Relaxed structures: amorphous SiO2/HfO2 with an oxide layer of 75% Pa and 25% Li

Each slab has the added oxide between SiO2 below and HfO2 above. Learned potentials melted, quenched and relaxed it. DFT then relaxed only its middle, for up to 12 steps.

A slab (Hf24Li2O112Pa6Si24), relaxed in r2SCAN:
168
Lattice="10.5 0 0 0 10.5 0 0 0 29" pbc="T T F"
O 0.493 5.216 5.033
O 2.573 7.153 5.221
O 10.473 7.84 5.476
O 10.097 2.412 5.637
Si 1.056 6.641 5.659
O 5.292 7.533 5.741
O 3.752 9.564 5.773
O 7.954 8.522 5.886
Si 0.107 3.94 6.025
O 7.368 5.939 6.101
Si 3.743 7.962 6.073
O 5.491 1.182 6.24
Si 6.806 7.455 6.356
Si 9.496 8.738 6.428
O 10.063 10.273 6.363
O 2.925 1.389 6.512
Si 4.159 0.345 6.665
Si 9.605 1.288 6.745
O 1.523 3.655 6.729
O 8.011 1.134 6.773
O 6.892 3.44 6.894
O 9.396 4.462 6.963
Si 7.82 4.749 7.126
Si 6.64 1.864 7.171
O 1.114 6.364 7.251
Si 2.595 2.684 7.403
O 3.295 7.754 7.638
O 3.906 3.559 7.722
O 6.683 7.696 7.968
O 9.544 8.254 7.99
O 10.08 1.79 8.239
O 5.128 5.672 8.19
O 4.412 10.347 8.202
Si 2.109 6.927 8.383
O 7.615 5.301 8.645
O 6.284 1.548 8.736
O 2.072 2.208 8.839
Si 4.027 4.717 8.843
Si 6.416 6.373 8.853
O 2.709 5.626 9.098
Si 0.553 2.336 9.397
O 1.347 7.939 9.36
Si 10.22 7.994 9.425
Si 5.168 0.583 9.453
O 0.175 3.872 9.753
O 9.754 6.522 9.914
O 4.304 4.166 10.309
O 4.336 1.588 10.41
O 9.889 9.241 10.381
O 6.294 6.474 10.467
O 0.431 1.302 10.613
O 5.565 9.94 10.55
Si 10.278 5.164 10.659
Si 4.727 2.915 11.246
Si 10.183 0.049 11.288
O 1.125 5.638 11.426
O 6.324 3.169 11.488
O 8.727 0.573 11.736
O 9.089 4.716 11.652
Li 4.769 7.061 11.671
Pa 7.049 5.032 12.178
Si 5.319 9.956 12.178
O 3.013 7.498 12.336
O 0.655 10.128 12.523
Si 1.885 6.394 12.617
O 3.964 2.913 12.67
O 5.82 8.458 12.654
O 3.808 10.139 12.724
O 5.09 5.477 12.776
O 6.336 0.526 12.878
Si 7.942 0.337 13.123
O 7.725 6.71 13.291
O 0.834 7.356 13.475
O 8.151 9.281 13.575
O 2.198 5.224 13.716
Si 7.046 8.111 13.7
Pa 2.102 9.272 13.745
O 8.624 1.249 14.244
Pa 4.155 4.24 14.34
O 6.484 4.058 14.44
O 9.071 4.247 14.678
Pa 0.069 5.8 15.026
O 6.444 8.062 15.198
Si 7.7 4.101 15.537
O 3.354 8.841 15.484
O 0.987 9.984 15.474
O 9.665 7.337 15.619
O 4.492 5.839 15.656
O 3.218 3.01 15.764
Pa 9.521 0.937 16.168
Hf 4.768 7.625 16.23
O 1.551 6.005 16.345
Li 8.156 8.016 16.3
O 0.475 2.317 16.395
O 7.695 2.694 16.41
O 7.696 5.371 16.567
O 8.159 9.96 16.651
Hf 2.246 2.809 17.473
Pa 1.977 9.447 17.587
O 2.917 0.796 17.694
O 3.342 7.564 17.817
O 0.237 0.165 17.926
O 3.264 4.503 17.976
O 5.813 7.959 17.973
O 5.786 0.694 18.143
O 0.771 4.264 18.171
O 5.852 4.255 18.181
O 8.264 7.713 18.237
O 0.729 7.794 18.177
Hf 6.899 2.486 18.306
Hf 1.953 6 18.375
Hf 7.349 5.79 18.548
Hf 7.251 9.584 18.514
O 8.373 1.121 18.638
O 8.283 3.858 18.901
O 3.338 2.517 19.464
O 3.362 9.492 19.491
Hf 4.387 0.774 19.598
Hf 4.455 4.287 19.632
Hf 10.032 4.287 19.723
Hf 4.537 7.781 19.65
Hf 9.798 7.778 19.672
Hf 9.973 0.575 19.768
O 8.796 5.998 19.924
O 3.398 6.084 19.918
O 8.636 9.482 19.961
O 0.324 2.415 20.14
O 5.844 2.462 20.138
O 0.731 6.02 20.12
O 5.94 6.075 20.067
O 5.872 9.467 20.143
O 0.668 9.473 20.193
O 4.702 0.74 21.808
O 9.953 0.737 21.804
O 4.702 4.244 21.81
O 9.954 4.238 21.8
O 4.702 7.74 21.811
O 9.951 7.737 21.801
O 1.982 0.737 22.008
O 7.232 0.736 21.994
O 1.983 4.235 22.004
O 7.232 4.236 21.996
O 1.982 7.738 22.006
O 7.229 7.734 22.002
Hf 0.869 2.486 22.29
Hf 6.117 2.486 22.286
Hf 0.87 5.986 22.286
Hf 6.115 5.984 22.293
Hf 0.869 9.486 22.289
Hf 6.117 9.486 22.288
Hf 3.456 0.736 23.396
Hf 8.703 0.734 23.386
Hf 3.455 4.236 23.397
Hf 8.705 4.234 23.385
Hf 3.455 7.736 23.398
Hf 8.706 7.733 23.387
O 2.31 2.487 23.821
O 4.752 2.49 23.762
O 7.559 2.484 23.809
O 10 2.489 23.76
O 2.309 5.987 23.817
O 4.752 5.987 23.772
O 7.56 5.982 23.815
O 10.001 5.984 23.757
O 2.311 9.487 23.82
O 4.754 9.489 23.767
O 7.561 9.487 23.81
O 10.001 9.483 23.76

A slab (Hf24Li2O112Pa6Si24), relaxed in r2SCAN:
168
Lattice="10.5 0 0 0 10.5 0 0 0 29" pbc="T T F"
O 1.396 0.926 5.093
O 4.021 1.155 5.134
O 2.792 8.955 5.139
O 6.609 2.054 5.288
O 0.823 3.657 5.398
O 9.337 1.757 5.54
Si 2.76 0.124 5.553
O 4.261 6.503 5.59
O 4.731 3.863 5.663
Si 0.438 2.083 5.783
Si 5.057 2.26 5.821
O 1.676 6.366 5.987
Si 2.963 7.455 5.97
O 9.622 5.495 6.199
Si 7.914 2.068 6.293
Si 0.707 5.04 6.336
Si 5.08 5.308 6.388
O 6.716 5.609 6.4
O 8.079 3.522 6.997
Si 8.201 5.135 6.969
O 2.84 0.066 7.172
O 0.707 1.94 7.365
O 5.08 1.998 7.433
O 3.342 8.028 7.447
O 7.493 1.018 7.484
O 5.368 9.921 7.747
O 1.086 4.467 7.849
O 4.499 5.243 7.917
Si 3.788 9.513 7.94
Si 6.01 0.874 8.162
O 8.447 5.785 8.426
Si 0.792 3.009 8.568
O 9.838 2.931 9.223
Si 4.537 5.403 9.523
O 1.959 2.746 9.621
O 3.564 9.623 9.584
O 6.116 1.202 9.678
Si 7.754 5.599 9.899
O 6.108 5.781 9.913
O 3.341 6.384 10.028
O 0.709 7.464 10.075
O 4.257 3.942 10.248
Li 5.974 2.923 10.36
O 7.951 4.057 10.497
O 9.272 9.314 10.567
Si 3.105 2.862 10.742
Si 9.14 2.913 10.663
O 8.581 6.709 10.745
O 3.825 1.457 10.872
Si 1.976 6.749 10.879
Si 9.808 7.794 10.896
O 8.627 1.417 11.05
Si 3.726 10.351 11.034
Li 6.567 0.886 11.298
O 1.256 5.381 11.367
O 10.306 3.253 11.699
Si 8.984 10.449 11.718
O 5.03 9.832 11.911
O 2.386 10.188 11.935
O 6.009 2.472 12.203
O 2.425 3.284 12.167
O 2.39 7.607 12.175
Si 1.026 4.101 12.29
O 10.246 7.851 12.447
O 7.532 10.09 12.393
O 10.166 0.007 12.803
Si 6.144 9.547 13.093
Pa 1.272 9.077 13.3
O 8.252 3.601 13.457
O 6.343 8.01 13.56
O 0.457 4.428 13.797
Pa 6.234 2.79 14.072
O 3.71 1.576 14.205
Si 9.347 4.39 14.269
O 5.939 0.027 14.391
O 8.992 5.977 14.404
O 6.209 5.007 14.809
O 3.273 8.852 14.798
O 2.554 6.146 15.04
O 0.417 7.9 14.993
O 7.623 1.823 15.212
Pa 7.016 6.76 15.214
O 1.319 0.128 15.559
Si 3.353 7.433 15.637
Pa 3.811 0.534 15.745
O 9.586 4.003 15.875
O 5.194 2.567 16.1
Pa 0.497 6.27 16.053
Hf 7.54 0.17 16.276
O 4.862 7.354 16.275
O 7.121 8.535 16.265
O 9.392 9.39 16.461
Si 0.107 10.484 16.597
O 9.521 1.216 16.687
O 8.861 6.551 16.878
O 2.323 7.589 16.906
O 5.543 10.46 16.881
O 7.24 1.748 17.822
Pa 9.057 3.087 17.783
O 3.533 1.893 17.919
O 0.736 4.868 17.934
Hf 5.448 3.058 17.968
Hf 5.504 8.678 17.975
O 7.149 4.316 18.074
Hf 8.752 8.127 18.131
O 3.576 9.796 18.052
O 0.742 10.151 18.094
O 3.864 4.459 18.228
O 0.269 7.518 18.233
O 0.473 2.285 18.284
O 7.451 9.754 18.296
Hf 2.159 3.264 18.618
O 6.827 7.213 18.59
Hf 2.108 8.461 18.696
O 4.129 7.531 18.977
Hf 3.797 0.623 19.653
Hf 7.29 0.646 19.706
O 8.978 1.844 19.683
O 5.498 1.869 19.67
Hf 7.411 5.632 19.678
Hf 0.251 5.965 19.687
Hf 0.269 0.75 19.775
Hf 3.753 5.794 19.766
O 8.987 6.991 19.869
O 9.155 4.489 19.964
O 5.522 9.803 20.042
O 2.145 1.843 20.069
O 1.98 6.968 20.05
O 2.058 4.516 20.197
O 5.573 4.873 20.208
O 2.077 9.824 20.24
O 9.186 9.861 20.165
O 0.327 0.468 21.83
O 3.837 0.468 21.832
O 7.326 0.468 21.833
O 0.331 5.719 21.829
O 3.835 5.717 21.831
O 7.329 5.718 21.831
O 0.331 3.188 22.019
O 3.833 3.187 22.021
O 7.335 3.188 22.023
O 0.327 8.439 22.033
O 3.831 8.438 22.03
O 7.325 8.437 22.032
Hf 2.083 4.302 22.308
Hf 5.583 4.305 22.308
Hf 9.083 4.303 22.309
Hf 2.079 9.55 22.314
Hf 5.579 9.555 22.319
Hf 9.075 9.551 22.316
Hf 0.329 1.715 23.413
Hf 3.831 1.716 23.415
Hf 7.331 1.717 23.416
Hf 0.328 6.962 23.419
Hf 3.829 6.963 23.419
Hf 7.326 6.962 23.42
O 2.079 0.416 23.786
O 5.58 0.42 23.795
O 9.076 0.417 23.789
O 2.08 2.858 23.832
O 5.582 2.862 23.834
O 9.084 2.86 23.838
O 2.079 5.663 23.785
O 5.58 5.665 23.789
O 9.079 5.665 23.788
O 2.079 8.105 23.842
O 5.576 8.109 23.848
O 9.075 8.106 23.843

A slab (Hf24Li2O112Pa6Si24), relaxed in r2SCAN:
168
Lattice="10.5 0 0 0 10.5 0 0 0 29" pbc="T T F"
O 1.267 0.123 5.257
O 2.345 2.781 5.428
O 0.49 7.967 5.361
O 6.557 0.323 5.451
O 9.202 10.196 5.497
O 3.813 0.568 5.569
O 9.549 5.747 5.749
Si 0.176 9.542 5.829
Si 2.338 1.19 5.886
O 1.743 5.409 5.914
O 5.148 8.707 5.858
O 7.135 4.186 6.075
O 4.388 4.452 6.142
Si 0.481 6.482 6.147
Si 5.132 10.328 6.114
O 7.004 6.656 6.17
Si 2.765 4.144 6.284
Si 7.849 10.387 6.382
Si 8.097 5.47 6.45
Si 6.256 7.944 6.789
Si 5.749 4.013 6.965
O 7.51 8.94 7.053
O 0.181 9.492 7.443
O 1.971 1.234 7.47
O 5.652 2.505 7.519
O 7.8 0.941 7.643
O 5.297 0.058 7.74
O 0.517 6.892 7.721
O 2.685 3.723 7.854
O 8.501 5.274 8.025
O 5.387 7.601 8.119
Si 6.307 1.23 8.291
O 5.978 4.854 8.356
Si 0.326 8.301 8.511
Si 2.272 2.344 8.599
Si 7.319 5.146 9.193
O 1.745 8.324 9.321
O 0.979 2.546 9.532
O 3.519 2.091 9.638
O 9.635 8.332 9.597
Si 5.504 7.488 9.714
O 6.59 1.517 9.84
O 6.696 6.395 10.066
O 9.192 1.683 10.234
O 7.686 3.926 10.2
O 4.017 7.057 10.162
O 5.842 8.872 10.473
Si 7.786 2.346 10.585
Si 2.577 7.711 10.558
Si 0.232 1.737 10.726
O 0.912 0.251 10.833
Si 3.593 2.454 11.224
Si 9.305 8.229 11.199
O 1.856 6.428 11.27
O 3.002 3.955 11.527
O 2.841 9.007 11.516
O 8.778 6.744 11.56
O 8.124 9.304 11.592
O 5.105 2.582 11.813
Li 5.085 4.64 11.928
Si 6.542 9.173 11.921
Si 2.068 10.374 11.914
O 3.035 1.178 12.004
O 7.566 2.141 12.2
O 0.379 2.386 12.176
O 0.03 8.549 12.185
Si 2.527 5.357 12.296
O 5.982 0.084 12.526
Si 6.082 1.679 12.807
O 3.946 5.99 12.822
O 9.24 4.306 12.903
O 6.28 7.902 12.917
O 6.316 4.687 13.242
Pa 7.978 5.885 13.342
O 1.681 10.283 13.506
O 1.632 5.091 13.587
O 9.564 0.418 13.758
Pa 9.551 2.475 13.91
Hf 10.295 9.078 14.124
Hf 4.734 7.19 14.213
O 5.953 2.175 14.32
O 3.994 9.002 14.26
O 9.083 7.392 14.488
Si 2.58 9.563 14.758
O 1.475 8.398 14.989
O 8.112 4.255 15.182
O 6.295 6.316 15.187
O 0.436 3.326 15.503
Pa 5.928 4.063 15.557
Hf 1.762 4.969 15.554
O 3.426 6.544 15.674
Li 2.078 2.011 15.849
O 2.757 0.198 15.877
O 8.915 1.744 15.909
O 3.245 3.645 15.88
O 9.746 9.284 16.142
O 10.456 5.706 16.376
Pa 9.075 7.168 16.821
Hf 9.043 3.589 17.039
O 6.954 3.146 17.167
Hf 8.764 0.192 17.284
O 5.055 4.964 17.325
O 6.806 0.472 17.424
O 4.647 8.878 17.405
O 4.485 1.84 17.594
O 7.999 5.45 17.634
O 7.821 8.635 17.56
O 2.286 5.349 17.694
Hf 3.51 7.16 17.689
O 2.188 8.743 17.719
O 1.94 1.898 17.779
Hf 3.398 0.085 17.878
Hf 3.475 3.534 18.043
O 9.139 1.937 18.348
O 10.419 3.9 18.581
O 10.335 7.164 18.74
O 10.304 10.368 18.722
Pa 6.326 1.854 18.965
O 4.995 6.902 19.02
Hf 6.412 5.277 19.099
Pa 6.211 8.838 19.057
Hf 0.582 1.873 19.183
Hf 0.964 5.446 19.251
Hf 0.965 8.837 19.257
O 4.901 0.037 19.37
O 4.992 3.634 19.399
O 2.196 0.071 19.65
O 2.178 3.645 19.705
O 7.541 3.66 19.726
O 2.294 7.076 19.673
O 7.419 7.05 19.717
O 7.555 10.497 19.739
O 1.075 1.834 21.331
O 6.322 1.84 21.337
O 1.067 5.338 21.335
O 6.319 5.334 21.322
O 1.069 8.828 21.337
O 6.322 8.829 21.33
O 3.6 1.832 21.53
O 8.848 1.836 21.525
O 3.593 5.333 21.523
O 8.846 5.336 21.534
O 3.597 8.832 21.525
O 8.847 8.837 21.538
Hf 2.484 0.082 21.816
Hf 7.735 0.086 21.821
Hf 2.483 3.583 21.814
Hf 7.732 3.586 21.815
Hf 2.479 7.083 21.819
Hf 7.734 7.085 21.815
Hf 5.068 1.833 22.919
Hf 10.319 1.836 22.914
Hf 5.069 5.333 22.907
Hf 10.317 5.335 22.922
Hf 5.068 8.83 22.912
Hf 10.32 8.834 22.924
O 1.113 0.085 23.287
O 3.921 0.081 23.343
O 6.361 0.083 23.288
O 9.173 0.092 23.349
O 1.112 3.587 23.287
O 3.921 3.584 23.34
O 6.362 3.59 23.287
O 9.17 3.584 23.344
O 1.111 7.085 23.297
O 3.921 7.083 23.339
O 6.361 7.08 23.283
O 9.169 7.086 23.349

A slab (Hf24Li2O112Pa6Si24), relaxed in r2SCAN:
168
Lattice="10.5 0 0 0 10.5 0 0 0 29" pbc="T T F"
O 7.506 3.908 5.008
O 5.923 6.235 5.198
O 10.264 2.8 5.286
Si 8.931 3.667 5.794
O 4.933 3.802 5.841
Si 6.281 4.722 5.769
O 3.517 6.931 5.827
O 5.306 8.948 5.84
O 1.143 0.468 5.916
O 2.437 2.69 5.922
O 4.754 1.205 6.134
O 9.44 5.187 6.104
Si 5.055 7.336 6.064
Si 0.943 2.064 6.201
O 1.452 8.335 6.322
Si 3.985 2.627 6.471
O 1.377 5.684 6.647
Si 2.263 7.018 6.83
Si 4.836 10.209 6.798
Si 1.723 9.815 6.901
O 8.547 2.899 7.177
O 3.308 9.922 7.226
O 6.855 5.044 7.259
Si 10.419 5.594 7.325
O 5.298 7.05 7.651
O 0.447 2.175 7.771
O 3.798 2.827 8.075
O 10.167 6.987 8.102
O 5.816 10.239 8.104
Si 6.586 6.3 8.243
O 7.691 7.498 8.308
O 1.031 9.946 8.322
Si 9.658 3 8.356
O 2.628 7.058 8.411
O 10.247 4.505 8.508
Si 9.062 7.547 9.159
O 6.365 2.911 9.321
Si 4.734 2.689 9.427
O 3.964 9.038 9.59
Si 5.149 10.164 9.634
O 9.008 2.362 9.651
O 6.053 5.788 9.699
O 9.606 8.963 9.683
Si 3.059 7.744 9.79
Si 0.648 9.452 9.817
O 4.496 1.164 9.949
Si 7.628 2.86 10.35
O 4.28 3.902 10.444
O 1.584 8.175 10.42
O 8.745 6.693 10.476
O 3.66 6.531 10.686
Si 4.864 5.419 10.755
O 6.12 9.769 10.835
O 0.817 0.008 10.965
O 8.065 4.267 11.027
O 7.287 1.772 11.463
Si 8.835 5.569 11.616
O 1.477 2.275 11.982
O 10.407 5.49 11.988
Si 0.76 0.919 12.316
O 5.425 5.469 12.267
O 3.923 8.946 12.354
Li 3.213 2.336 12.505
Li 0.694 3.814 12.511
O 9.669 1.049 12.619
Si 8.126 1.405 12.804
O 8.046 5.96 13.001
Pa 1.278 7.01 12.953
Pa 5.471 9.761 12.953
O 2.284 5.348 13.283
O 7.366 0.118 13.413
O 4.561 1.197 13.389
O 1.412 0.093 13.584
O 8.077 2.837 13.604
O 10.034 8.003 13.687
Pa 6.411 5.371 14.145
O 10.466 3.746 14.306
O 2.287 8.228 14.287
O 2.629 2.752 14.422
O 5.545 3.705 14.481
O 5.824 7.811 14.534
Si 1.966 9.731 14.848
Si 9.076 3.204 14.857
Hf 1.833 4.449 15.195
O 0.693 6.287 15.214
Pa 4.234 2.012 15.362
O 3.321 10.35 15.533
O 6.183 1.142 15.582
O 9.061 1.832 15.737
O 8.145 4.282 15.701
Pa 9.705 7.659 15.712
O 0.736 9.467 15.942
Si 6.519 7.999 16.001
O 7.695 9.156 15.984
O 3.689 4.581 16.071
O 7.462 6.646 16.058
O 1.003 3.592 16.735
Pa 7.686 0.756 16.875
O 5.511 8.148 17.268
O 3.685 2.443 17.578
O 9.727 8.313 17.636
Hf 7.729 4.663 17.723
O 9.494 5.854 17.752
O 2.447 8.31 17.845
O 6.649 2.868 17.909
O 5.869 5.501 17.907
O 2.449 0.313 18.011
O 5.849 0.254 17.997
O 9.604 0.453 17.954
Hf 4.11 4.464 18.085
Hf 4.104 9.564 18.101
O 2.338 5.457 18.176
Hf 0.794 9.643 18.172
Hf 0.458 4.481 18.34
O 9.138 3.382 18.508
Hf 2.659 1.815 19.349
Hf 5.819 1.762 19.43
Hf 2.43 7.048 19.446
Hf 5.97 7.055 19.365
Hf 9.351 7.189 19.421
O 7.617 8.174 19.395
Hf 9.677 1.733 19.513
O 0.973 2.942 19.519
O 4.3 8.281 19.602
O 0.658 8.278 19.673
O 7.737 1.07 19.814
O 4.27 3.119 19.767
O 7.727 5.637 19.761
O 0.777 0.453 19.906
O 4.204 0.453 19.868
O 0.613 5.798 19.944
O 4.205 5.787 19.855
O 2.474 6.916 21.535
O 5.971 6.92 21.535
O 9.478 6.916 21.539
O 2.475 1.668 21.552
O 5.976 1.672 21.552
O 9.476 1.667 21.553
O 2.475 4.386 21.736
O 5.976 4.391 21.738
O 9.479 4.386 21.734
O 2.474 9.641 21.743
O 5.976 9.645 21.746
O 9.474 9.641 21.742
Hf 0.725 0.255 22.034
Hf 4.225 0.255 22.034
Hf 7.726 0.256 22.036
Hf 0.727 5.503 22.017
Hf 4.225 5.502 22.017
Hf 7.728 5.503 22.015
Hf 2.475 2.918 23.134
Hf 5.977 2.92 23.133
Hf 9.477 2.92 23.133
Hf 2.474 8.162 23.125
Hf 5.974 8.163 23.125
Hf 9.475 8.164 23.126
O 0.728 1.621 23.51
O 4.226 1.621 23.509
O 7.726 1.623 23.511
O 4.224 4.064 23.55
O 7.729 4.065 23.548
O 0.728 6.867 23.494
O 4.223 6.865 23.493
O 7.723 6.868 23.488
O 0.725 4.065 23.552
O 0.723 9.308 23.556
O 4.223 9.307 23.554
O 7.726 9.309 23.558

A slab (Hf24Li2O112Pa6Si24), relaxed in r2SCAN:
168
Lattice="10.5 0 0 0 10.5 0 0 0 29" pbc="T T F"
O 0.204 5.249 5.091
O 2.096 7.242 5.225
O 9.776 2.42 5.346
O 10 7.893 5.447
O 7.37 8.236 5.43
O 7.091 1.838 5.492
O 4.869 7.239 5.561
O 8.949 10.359 5.556
Si 0.604 6.722 5.712
Si 10.411 3.842 5.928
Si 8.625 1.405 5.978
Si 8.78 8.806 6.028
O 4.255 3.054 6.097
Si 3.409 7.758 6.069
O 3.461 9.398 6.094
Si 6.324 7.329 6.282
Si 5.748 2.313 6.379
O 1.421 3.504 6.511
O 7.015 5.874 6.472
O 9.135 4.276 6.841
O 5.224 0.851 6.901
Si 2.862 2.906 7.018
Si 3.783 0.12 7.125
O 2.651 1.291 7.088
O 6.499 3.457 7.251
Si 7.624 4.631 7.295
O 0.657 6.54 7.329
O 3.221 7.095 7.548
O 8.755 1.414 7.621
O 6.136 8.044 7.746
O 8.639 8.682 7.677
Si 1.826 6.92 8.371
O 3.176 3.6 8.476
Si 7.291 8.768 8.636
O 3.758 9.966 8.586
O 7.843 4.937 8.859
O 7.026 10.352 8.884
Si 8.011 1.141 9.051
O 1.715 8.324 9.136
O 2.073 5.787 9.465
O 7.242 2.455 9.607
Si 2.542 4.289 9.825
Si 2.897 9.276 9.752
O 7.561 7.921 9.967
Si 7.772 3.922 10.12
O 9.036 0.764 10.251
O 1.224 3.613 10.468
O 3.971 8.561 10.715
O 1.85 10.167 10.651
O 9.196 3.697 10.822
O 10.003 8.384 10.761
O 3.671 4.266 10.991
O 6.736 4.624 11.138
Si 8.469 8.1 11.288
Si 0.679 9.279 11.416
Si 0.101 3.922 11.623
Si 8.875 0.436 11.835
O 8.048 9.532 12.008
O 10.431 0.024 12.2
Si 4.488 8.201 12.216
O 6.028 7.771 12.253
O 3.155 2.059 12.431
O 0.045 5.307 12.425
O 8.357 6.917 12.376
Si 3.608 3.624 12.493
O 1.421 8.479 12.562
O 0.301 2.676 12.715
O 8.242 1.493 12.844
O 3.766 6.864 12.836
Pa 6.284 5.608 12.895
O 5.078 3.765 13.153
O 4.142 9.366 13.294
O 2.54 4.452 13.408
Li 7.103 8.795 13.534
Pa 1.788 0.949 13.595
O 8.087 4.485 13.832
Li 5.852 2.255 14.144
Hf 2.475 7.823 14.13
Pa 9.617 6.243 14.314
Pa 9.267 2.615 14.474
O 0.046 0.964 14.636
O 2.3 9.797 14.825
Si 1.929 4.136 14.889
O 0.307 4.272 14.907
O 6.106 5.943 14.873
O 0.951 6.934 14.914
O 8.499 8.105 14.941
O 4.531 1.234 15.014
O 2.262 2.538 15.102
O 6.307 9.421 15.16
O 7.339 2.512 15.518
Hf 4.373 9.806 15.454
O 3.879 7.792 15.671
O 2.691 4.966 16.038
Si 7.623 8.947 16.035
O 8.79 5.557 16.097
O 5.073 3.838 16.192
Hf 7.075 4.583 16.227
O 8.356 10.301 16.521
O 9.583 2.464 16.683
Pa 3.984 2.26 16.854
O 3.434 0.164 17.179
Pa 4.151 6.189 17.169
O 7.035 8.135 17.303
Hf 7.797 1.484 17.387
O 6.233 5.657 17.713
O 5.896 0.985 17.792
O 2.071 2.403 17.822
O 7.338 3.466 18
O 2.568 7.147 18.069
O 0.547 0.3 18.308
Hf 0.087 2.423 18.396
O 4.154 4.308 18.691
O 0.655 4.227 18.877
O 4.863 7.237 19.031
Hf 2.402 0.411 19.106
O 8.915 1.278 19.117
Hf 7.05 7.621 19.211
Hf 6.107 4.14 19.43
O 8.889 8.513 19.372
O 3.863 1.8 19.459
Hf 2.375 3.873 19.699
O 3.849 9.636 19.707
Hf 5.428 0.515 19.765
Hf 9.908 10.061 19.809
Hf 3.11 7.661 19.898
O 1.367 2.049 20.22
O 6.421 2.271 20.238
O 6.901 5.765 20.212
O 1.365 9.27 20.182
O 6.514 9.316 20.165
O 2.358 5.771 20.346
O 5.21 0.473 21.864
O 10.462 0.474 21.863
O 5.21 3.973 21.866
O 10.461 3.972 21.861
O 5.211 7.472 21.862
O 10.46 7.478 21.863
O 2.49 0.477 22.058
O 7.74 0.47 22.063
O 2.489 3.976 22.06
O 7.737 3.969 22.06
O 2.488 7.478 22.055
O 7.739 7.474 22.061
Hf 1.375 2.226 22.346
Hf 6.624 2.22 22.349
Hf 1.375 5.727 22.343
Hf 6.625 5.721 22.348
Hf 1.372 9.227 22.344
Hf 6.624 9.222 22.349
Hf 3.958 0.474 23.449
Hf 9.212 3.971 23.447
Hf 3.958 7.475 23.446
Hf 9.211 7.474 23.449
Hf 9.212 0.472 23.451
Hf 3.961 3.975 23.451
O 0.006 2.225 23.819
O 5.255 2.222 23.823
O 0.007 5.726 23.816
O 5.257 5.726 23.822
O 0.003 9.227 23.819
O 5.249 9.222 23.817
O 2.813 2.226 23.875
O 8.065 2.223 23.876
O 2.815 5.727 23.87
O 8.067 5.721 23.871
O 2.808 9.226 23.874
O 8.06 9.223 23.882
